Relaxed structures from a DFT study of the gas-phase insertion IrH(CO)4 + SiH2 → Ir(SiH3)(CO)4

They can include metastable forms and fragments. Learned potentials proposed many of the starting structures.

The reactants' complex (4 C, 3 H, 1 Ir, 4 O and 1 Si atoms, singlet), relaxed in ωB97X-D3(BJ):
13
pbc="F F F"
Ir 0.351 -0.419 0.222
C -1.251 -1.486 -0.041
O -2.179 -2.131 -0.133
C 0.312 0.397 -1.606
O 0.275 0.87 -2.633
C 1.838 -1.716 0.046
O 2.686 -2.464 -0.034
C 1.161 1.128 1.074
O 1.63 1.999 1.628
H 0.173 -0.907 1.753
Si -1.752 1.37 0.58
H -2.334 0.906 -0.758
H -0.908 2.454 -0.096
